Relaxed crystal structures

Rb3TeO3F3 (R3), relaxed in r2SCAN:
{"group": "R3", "cell": {"a": 6.511, "c": 15.563}, "sites": [["Rb", "3a", 0, 0, 0], ["Rb", "3a", 0, 0, 0.2406], ["Rb", "3a", 0, 0, 0.497], ["Te", "3a", 0, 0, 0.7539], ["O", "9b", 0.0477, 0.466, 0.4713], ["F", "9b", 0.1549, 0.7397, 0.3305]]}

Li2TiTeO6 (R3), relaxed in r2SCAN:
{"group": "R3", "cell": {"a": 5.048, "c": 13.387}, "sites": [["Li", "3a", 0, 0, 0.29], ["Li", "3a", 0, 0, 0.7805], ["Ti", "3a", 0, 0, 0.5028], ["Te", "3a", 0, 0, -0.0012], ["O", "9b", 0.0459, 0.3402, 0.0728], ["O", "9b", 0.6534, 0.9494, 0.5751]]}

Na2ThTeO6 (R-3), relaxed in r2SCAN:
{"group": "R-3", "cell": {"a": 5.78, "c": 14.167}, "sites": [["Na", "6c", 0, 0, 0.2643], ["Th", "3a", 0, 0, 0], ["Te", "3b", 0, 0, 0.5], ["O", "18f", 0.0373, 0.4276, 0.2456]]}

Ca2MgTeO6 (R-3), relaxed in r2SCAN:
{"group": "R-3", "cell": {"a": 5.521, "c": 13.309}, "sites": [["Ca", "6c", 0, 0, 0.2539], ["Mg", "3a", 0, 0, 0], ["Te", "3b", 0, 0, 0.5], ["O", "18f", 0.0172, 0.4303, 0.2491]]}

CaMg2TeO6 (R3), relaxed in r2SCAN:
{"group": "R3", "cell": {"a": 5.302, "c": 14.049}, "sites": [["Mg", "3a", 0, 0, 0.293], ["Ca", "3a", 0, 0, 0.7694], ["Mg", "3a", 0, 0, 0.5028], ["Te", "3a", 0, 0, -0.0103], ["O", "9b", 0.0817, 0.3372, 0.0626], ["O", "9b", 0.639, 0.9487, 0.5731]]}

Ca3Mg3Te2O12 (R3), relaxed in r2SCAN:
{"group": "R3", "cell": {"a": 5.41, "c": 27.447}, "sites": [["Mg", "3a", 0, 0, 0.151], ["Ca", "3a", 0, 0, 0.6382], ["Ca", "3a", 0, 0, 0.3855], ["Ca", "3a", 0, 0, 0.8896], ["Mg", "3a", 0, 0, 0.2563], ["Mg", "3a", 0, 0, 0.7558], ["Te", "3a", 0, 0, 0.0038], ["Te", "3a", 0, 0, 0.5008], ["O", "9b", 0.912, 0.6657, 0.0397], ["O", "9b", 0.9187, 0.6705, 0.5396], ["O", "9b", 0.3536, 0.0982, 0.2938], ["O", "9b", 0.3613, 0.0544, 0.7933]]}

Ca7Mg5Te4O24 (R3), relaxed in r2SCAN:
{"group": "R3", "cell": {"a": 10.95, "c": 13.453}, "sites": [["Mg", "3a", 0, 0, 0.295], ["Ca", "9b", 0.506, 0.0079, 0.2457], ["Ca", "3a", 0, 0, 0.7536], ["Ca", "9b", 0.4997, -0.0088, 0.7572], ["Mg", "3a", 0, 0, 0.5049], ["Mg", "9b", 0.5027, 0.0067, 0.4959], ["Te", "3a", 0, 0, -0.0093], ["Te", "9b", 0.4968, -0.0063, -0.0046], ["O", "9b", 0.9491, 0.8325, 0.0639], ["O", "9b", 0.4601, 0.8309, 0.0737], ["O", "9b", 0.9688, 0.346, 0.0783], ["O", "9b", 0.4566, 0.3433, 0.0757], ["O", "9b", 0.1808, 0.0447, 0.5808], ["O", "9b", 0.6787, 0.0491, 0.5752], ["O", "9b", 0.1745, 0.5529, 0.5723], ["O", "9b", 0.6741, 0.5275, 0.581]]}

Ca7Mg5Te4O24 (R3), relaxed in r2SCAN:
{"group": "R3", "cell": {"a": 5.488, "c": 53.456}, "sites": [["Ca", "3a", 0, 0, 0.066], ["Ca", "3a", 0, 0, 0.3153], ["Ca", "3a", 0, 0, 0.5634], ["Ca", "3a", 0, 0, 0.8119], ["Mg", "3a", 0, 0, 0.197], ["Ca", "3a", 0, 0, 0.4417], ["Ca", "3a", 0, 0, 0.6909], ["Ca", "3a", 0, 0, 0.9412], ["Mg", "3a", 0, 0, 0.1281], ["Mg", "3a", 0, 0, 0.3766], ["Mg", "3a", 0, 0, 0.6264], ["Mg", "3a", 0, 0, 0.8752], ["Te", "3a", 0, 0, 0.0012], ["Te", "3a", 0, 0, 0.2513], ["Te", "3a", 0, 0, 0.5015], ["Te", "3a", 0, 0, 0.7511], ["O", "9b", 0.084, 0.3221, 0.021], ["O", "9b", 0.082, 0.3209, 0.271], ["O", "9b", 0.0315, 0.3067, 0.522], ["O", "9b", 0.0851, 0.3211, 0.7714], ["O", "9b", 0.6376, 0.9091, 0.1465], ["O", "9b", 0.6479, 0.9025, 0.3969], ["O", "9b", 0.648, 0.9022, 0.6468], ["O", "9b", 0.6441, 0.9005, 0.8962]]}

Ca7Mg5Te4O24 (R3), relaxed in r2SCAN:
{"group": "R3", "cell": {"a": 5.464, "c": 54.143}, "sites": [["Mg", "3a", 0, 0, 0.074], ["Ca", "3a", 0, 0, 0.3172], ["Ca", "3a", 0, 0, 0.5676], ["Ca", "3a", 0, 0, 0.8174], ["Ca", "3a", 0, 0, 0.1927], ["Ca", "3a", 0, 0, 0.4427], ["Ca", "3a", 0, 0, 0.6902], ["Ca", "3a", 0, 0, 0.943], ["Mg", "3a", 0, 0, 0.1274], ["Mg", "3a", 0, 0, 0.3768], ["Mg", "3a", 0, 0, 0.6269], ["Mg", "3a", 0, 0, 0.877], ["Te", "3a", 0, 0, 0.0014], ["Te", "3a", 0, 0, 0.251], ["Te", "3a", 0, 0, 0.5011], ["Te", "3a", 0, 0, 0.7499], ["O", "9b", 0.0867, 0.3322, 0.0197], ["O", "9b", 0.086, 0.3256, 0.2703], ["O", "9b", 0.086, 0.3258, 0.5203], ["O", "9b", 0.0799, 0.3264, 0.7699], ["O", "9b", 0.646, 0.9027, 0.1465], ["O", "9b", 0.6403, 0.9442, 0.3965], ["O", "9b", 0.6467, 0.9008, 0.6465], ["O", "9b", 0.6457, 0.9023, 0.8964]]}

Ca13Mg8Te7O42 (R3), relaxed in r2SCAN:
{"group": "R3", "cell": {"a": 5.488, "c": 94.022}, "sites": [["Mg", "3a", 0, 0, 0.0416], ["Ca", "3a", 0, 0, 0.1805], ["Ca", "3a", 0, 0, 0.3233], ["Ca", "3a", 0, 0, 0.4663], ["Ca", "3a", 0, 0, 0.609], ["Ca", "3a", 0, 0, 0.7517], ["Ca", "3a", 0, 0, 0.8948], ["Ca", "3a", 0, 0, 0.1095], ["Ca", "3a", 0, 0, 0.2522], ["Ca", "3a", 0, 0, 0.3952], ["Ca", "3a", 0, 0, 0.538], ["Ca", "3a", 0, 0, 0.679], ["Ca", "3a", 0, 0, 0.8237], ["Ca", "3a", 0, 0, 0.9668], ["Mg", "3a", 0, 0, 0.0725], ["Mg", "3a", 0, 0, 0.2151], ["Mg", "3a", 0, 0, 0.3578], ["Mg", "3a", 0, 0, 0.5008], ["Mg", "3a", 0, 0, 0.6435], ["Mg", "3a", 0, 0, 0.7865], ["Mg", "3a", 0, 0, 0.9294], ["Te", "3a", 0, 0, 0.0007], ["Te", "3a", 0, 0, 0.1433], ["Te", "3a", 0, 0, 0.2861], ["Te", "3a", 0, 0, 0.4291], ["Te", "3a", 0, 0, 0.5718], ["Te", "3a", 0, 0, 0.7141], ["Te", "3a", 0, 0, 0.8576], ["O", "9b", 0.0854, 0.3306, 0.0112], ["O", "9b", 0.0847, 0.3233, 0.1545], ["O", "9b", 0.0842, 0.323, 0.2973], ["O", "9b", 0.0841, 0.3231, 0.4402], ["O", "9b", 0.0847, 0.3233, 0.583], ["O", "9b", 0.0784, 0.3233, 0.7257], ["O", "9b", 0.0847, 0.3233, 0.8688], ["O", "9b", 0.6466, 0.9027, 0.0836], ["O", "9b", 0.6466, 0.9022, 0.2264], ["O", "9b", 0.6419, 0.9443, 0.3694], ["O", "9b", 0.6465, 0.9022, 0.5121], ["O", "9b", 0.6479, 0.9007, 0.6551], ["O", "9b", 0.6466, 0.9022, 0.7979], ["O", "9b", 0.6462, 0.9023, 0.9407]]}

Ca13Mg8Te7O42 (Cm), relaxed in r2SCAN:
{"group": "Cm", "cell": {"a": 9.458, "b": 5.488, "c": 31.544, "beta": 95.59}, "sites": [["Te", "2a", 0, 0, 0], ["Te", "2a", 0.7257, 0, 0.1376], ["Te", "2a", 0.44, 0, 0.2814], ["Te", "2a", 0.1533, 0, 0.425], ["Te", "2a", 0.8659, 0, 0.5685], ["Te", "2a", 0.5786, 0, 0.712], ["Te", "2a", 0.2921, 0, 0.8554], ["Mg", "2a", 0.3629, 0, 0.0691], ["Mg", "2a", 0.0815, 0, 0.2092], ["Mg", "2a", 0.7974, 0, 0.3536], ["Mg", "2a", 0.5096, 0, 0.4967], ["Mg", "2a", 0.2225, 0, 0.6403], ["Mg", "2a", 0.9351, 0, 0.7837], ["Mg", "2a", 0.6483, 0, 0.9277], ["Mg", "2a", 0.0291, 0, 0.1102], ["Ca", "2a", 0.7586, 0, 0.2493], ["Ca", "2a", 0.4719, 0, 0.3913], ["Ca", "2a", 0.1845, 0, 0.5351], ["Ca", "2a", 0.8972, 0, 0.6785], ["Ca", "2a", 0.6104, 0, 0.8224], ["Ca", "2a", 0.3197, 0, 0.9635], ["Ca", "2a", 0.9732, 0, 0.8894], ["Ca", "2a", 0.6863, 0, 0.0302], ["Ca", "2a", 0.4068, 0, 0.1716], ["Ca", "2a", 0.122, 0, 0.3149], ["Ca", "2a", 0.835, 0, 0.4587], ["Ca", "2a", 0.5476, 0, 0.6021], ["Ca", "2a", 0.2604, 0, 0.7456], ["O", "2a", 0.13, 0, 0.0518], ["O", "2a", 0.863, 0, 0.1871], ["O", "2a", 0.5843, 0, 0.3286], ["O", "2a", 0.296, 0, 0.4726], ["O", "2a", 0.009, 0, 0.616], ["O", "2a", 0.7213, 0, 0.7597], ["O", "2a", 0.4369, 0, 0.9025], ["O", "2a", 0.8607, 0, 0.9508], ["O", "2a", 0.5839, 0, 0.0909], ["O", "2a", 0.2954, 0, 0.2342], ["O", "2a", 1.0108, 0, 0.3773], ["O", "2a", 0.7228, 0, 0.5209], ["O", "2a", 0.4358, 0, 0.6644], ["O", "2a", 0.1485, 0, 0.808], ["O", "4b", 0.8899, 0.2491, 0.0233], ["O", "4b", 0.6188, 0.254, 0.1622], ["O", "4b", 0.3356, 0.2435, 0.3087], ["O", "4b", 0.0475, 0.2441, 0.4517], ["O", "4b", 0.7604, 0.2439, 0.5954], ["O", "4b", 0.4729, 0.2441, 0.7388], ["O", "4b", 0.1871, 0.243, 0.8827], ["O", "4b", 0.1089, 0.2402, 0.9729], ["O", "4b", 0.8449, 0.2338, 0.1128], ["O", "4b", 0.5452, 0.2435, 0.2542], ["O", "4b", 0.259, 0.244, 0.3982], ["O", "4b", 0.9714, 0.2438, 0.5415], ["O", "4b", 0.6843, 0.2438, 0.6851], ["O", "4b", 0.397, 0.2441, 0.8284]]}

Ca7Mg5Te4O24 (P1), relaxed in r2SCAN:
{"group": "P1", "cell": {"a": 10.804, "b": 5.527, "c": 7.717, "alpha": 90.05, "beta": 89.85, "gamma": 90.32}, "sites": [["Mg", "1a", 0.493, 0.055, 0.25], ["Ca", "1a", 0.9873, 0.064, 0.2503], ["Ca", "1a", 0.2475, 0.5714, 0.2518], ["Ca", "1a", 0.745, 0.5599, 0.254], ["Ca", "1a", -0.0016, 0.9691, 0.7515], ["Ca", "1a", 0.4982, 0.9666, 0.7534], ["Ca", "1a", 0.2351, 0.4673, 0.7502], ["Ca", "1a", 0.7352, 0.4633, 0.7488], ["Mg", "1a", -0.0086, 0.5155, 0.0034], ["Mg", "1a", 0.4914, 0.515, 0.0022], ["Mg", "1a", 0.2452, 0.0197, 0.4992], ["Mg", "1a", 0.739, 0.0136, 0.5006], ["Te", "1a", 0.2446, 0.0236, 0.004], ["Te", "1a", 0.7382, 0.0129, 0.0021], ["Te", "1a", -0.0084, 0.5169, 0.5015], ["Te", "1a", 0.4918, 0.5125, 0.4979], ["O", "1a", 0.0359, 0.4895, 0.2616], ["O", "1a", 0.5332, 0.4428, 0.2597], ["O", "1a", 0.1983, 0.9968, 0.243], ["O", "1a", 0.6803, 0.9819, 0.2398], ["O", "1a", 0.4459, 0.5554, 0.7374], ["O", "1a", 0.9484, 0.5454, 0.743], ["O", "1a", 0.2874, 0.0407, 0.7619], ["O", "1a", 0.7868, 0.0395, 0.7628], ["O", "1a", 0.3327, 0.3198, 0.0412], ["O", "1a", 0.8373, 0.2925, 0.0565], ["O", "1a", 0.4075, 0.8122, 0.4344], ["O", "1a", 0.8945, 0.7997, 0.4527], ["O", "1a", 0.1509, 0.7323, 0.9596], ["O", "1a", 0.6438, 0.7278, 0.9493], ["O", "1a", 0.0877, 0.2338, 0.5502], ["O", "1a", 0.5862, 0.2297, 0.5558], ["O", "1a", 0.3428, 0.3321, 0.4635], ["O", "1a", 0.8483, 0.317, 0.458], ["O", "1a", 0.3951, 0.8477, 0.0578], ["O", "1a", 0.8793, 0.8143, 0.0538], ["O", "1a", 0.1352, 0.7164, 0.5445], ["O", "1a", 0.6386, 0.7013, 0.5375], ["O", "1a", 0.0977, 0.2097, 0.9578], ["O", "1a", 0.5998, 0.2156, 0.9506]]}

Ca7Mg5Te4O24 (P-4), relaxed in r2SCAN:
{"group": "P-4", "cell": {"a": 7.757, "c": 7.678}, "sites": [["Mg", "1a", 0, 0, 0], ["Ca", "1b", 0, 0, 0.5], ["Ca", "1c", 0.5, 0.5, 0], ["Ca", "1d", 0.5, 0.5, 0.5], ["Ca", "2g", 0, 0.5, 0.0218], ["Ca", "2g", 0, 0.5, 0.528], ["Te", "4h", 0.2496, 0.2467, 0.2463], ["Mg", "4h", 0.2489, 0.2477, 0.7517], ["O", "4h", 0.4894, 0.2921, 0.2928], ["O", "4h", 0.0118, 0.1932, 0.1886], ["O", "4h", 0.1924, 0.4862, 0.2803], ["O", "4h", 0.3067, 0.0082, 0.2201], ["O", "4h", 0.2112, 0.2093, 0.4902], ["O", "4h", 0.2918, 0.2883, 0.0064]]}

Ca7Mg5Te4O24 (P2), relaxed in r2SCAN:
{"group": "P2", "cell": {"a": 7.751, "b": 7.687, "c": 7.757, "beta": 90.02}, "sites": [["Mg", "1a", 0, 0.005, 0], ["Ca", "1a", 0, 0.5429, 0], ["Ca", "1d", 0.5, 0.0351, 0.5], ["Ca", "1d", 0.5, 0.5055, 0.5], ["Ca", "1c", 0.5, 0.0266, 0], ["Ca", "1c", 0.5, 0.5326, 0], ["Ca", "1b", 0, 0.9827, 0.5], ["Ca", "1b", 0, 0.476, 0.5], ["Te", "2e", 0.2447, 0.2513, 0.2474], ["Te", "2e", 0.7483, 0.7586, 0.2487], ["Mg", "2e", 0.2506, 0.7581, 0.2519], ["Mg", "2e", 0.754, 0.2544, 0.2446], ["O", "2e", 0.2924, 0.2978, 0.4886], ["O", "2e", 0.5097, 0.7074, 0.2883], ["O", "2e", 0.1965, 0.1874, 0.0113], ["O", "2e", 0.9878, 0.8153, 0.1932], ["O", "2e", 0.4861, 0.2843, 0.1939], ["O", "2e", 0.8075, 0.7232, 0.4869], ["O", "2e", 0.0077, 0.2228, 0.3073], ["O", "2e", 0.696, 0.7834, 0.0083], ["O", "2e", 0.2074, 0.4945, 0.2092], ["O", "2e", 0.7907, 0.5152, 0.2103], ["O", "2e", 0.288, 0.0119, 0.2938], ["O", "2e", 0.7066, 0.998, 0.2896]]}
